Relaxed surfaces of Nb20Cs4S41 (R3m)

Miller indices refer to the conventional cell with roughly a = 6.7 Å, c = 124.2 Å. A slab's termination, or an adsorbate's site, needn't be the most stable one. Unless it was free, the lattice is the bulk crystal's, which may come from another functional.

A (0001) slab (8 Cs, 40 Nb and 82 S atoms), relaxed in r2SCAN+rVV10 with the first 82 atoms held:
130
Lattice="6.7038 0 0 0 11.612 0 0 0 55.0571" pbc="T T F"
S 0 3.74 13.235
S 3.352 9.546 13.235
Cs 3.352 5.683 14.248
Cs 0 11.489 14.248
S 0 3.704 17.145
S 3.352 9.51 17.145
S 1.686 0.802 17.183
S 5.018 0.802 17.183
S 3.352 3.694 17.164
S 1.666 6.608 17.183
S 5.038 6.608 17.183
S 0 9.5 17.164
Nb 0 1.797 18.713
Nb 3.352 1.788 18.727
Nb 1.668 4.64 18.713
Nb 5.036 4.64 18.713
Nb 0 7.594 18.727
Nb 3.352 7.603 18.713
Nb 1.684 10.446 18.713
Nb 5.02 10.446 18.713
S 1.667 0.792 20.259
S 5.036 0.792 20.259
S 0 3.704 20.286
S 3.352 3.715 20.278
S 1.685 6.598 20.259
S 5.019 6.598 20.259
S 0 9.521 20.278
S 3.352 9.51 20.286
Cs 3.352 1.733 23.163
Cs 0 7.539 23.163
S 1.665 0.81 26.049
S 5.039 0.81 26.049
S 0 3.714 26.005
S 3.352 3.726 26.025
S 1.687 6.616 26.049
S 5.017 6.616 26.049
S 0 9.532 26.025
S 3.352 9.52 26.005
Nb 1.668 2.782 27.577
Nb 5.035 2.782 27.577
Nb 0 5.617 27.578
Nb 3.352 5.626 27.593
Nb 1.684 8.588 27.577
Nb 5.02 8.588 27.577
Nb 0 11.432 27.593
Nb 3.352 11.423 27.578
S 1.685 0.82 29.118
S 5.019 0.82 29.118
S 0 3.713 29.149
S 3.352 3.702 29.142
S 1.667 6.626 29.118
S 5.037 6.626 29.118
S 0 9.508 29.142
S 3.352 9.519 29.149
Cs 3.352 5.696 32.026
Cs 0 11.502 32.026
S 1.687 0.814 34.909
S 5.017 0.814 34.909
S 0 3.716 34.865
S 3.352 3.704 34.885
S 1.665 6.62 34.909
S 5.039 6.62 34.909
S 0 9.51 34.885
S 3.352 9.522 34.865
Nb 0 1.813 36.438
Nb 1.668 4.648 36.438
Nb 5.035 4.648 36.438
Nb 3.352 7.619 36.438
Nb 1.684 10.454 36.438
Nb 5.02 10.454 36.438
Nb 3.352 1.804 36.453
Nb 0 7.61 36.453
S 1.667 0.804 37.978
S 5.037 0.804 37.978
S 0 3.717 38.009
S 3.352 3.728 38.002
S 1.685 6.61 37.978
S 5.019 6.61 37.978
S 0 9.534 38.002
S 3.352 9.523 38.009
Cs 3.352 1.736 40.892
Cs 0 7.542 40.892
S 1.658 0.829 8.191
S 5.045 0.829 8.191
S 3.352 3.756 8.185
S 1.694 6.635 8.191
S 5.01 6.635 8.191
S 0 9.562 8.185
S 0 3.74 8.333
S 3.352 9.546 8.333
Nb 1.762 2.729 9.751
Nb 4.942 2.729 9.751
Nb 3.352 5.675 9.756
Nb 0 5.774 9.753
Nb 1.59 8.535 9.751
Nb 5.114 8.535 9.751
Nb 0 11.481 9.756
Nb 3.352 11.58 9.753
S 0 3.742 11.246
S 3.352 9.548 11.246
S 1.672 0.838 11.328
S 5.032 0.838 11.328
S 3.352 3.74 11.334
S 1.68 6.644 11.328
S 5.024 6.644 11.328
S 0 9.546 11.334
S 1.665 0.777 43.775
S 5.039 0.777 43.775
S 0 3.684 43.754
S 3.352 3.696 43.771
S 1.687 6.583 43.775
S 5.016 6.583 43.775
S 0 9.502 43.771
S 3.352 9.49 43.754
Nb 1.673 2.726 45.328
Nb 5.031 2.726 45.328
Nb 0 5.606 45.327
Nb 3.352 5.61 45.345
Nb 1.679 8.532 45.328
Nb 5.024 8.532 45.328
Nb 0 11.416 45.345
Nb 3.352 11.412 45.327
S 1.68 0.785 46.874
S 5.024 0.785 46.874
S 0 3.685 46.872
S 3.352 3.68 46.876
S 1.672 6.591 46.874
S 5.031 6.591 46.874
S 0 9.486 46.876
S 3.352 9.491 46.872
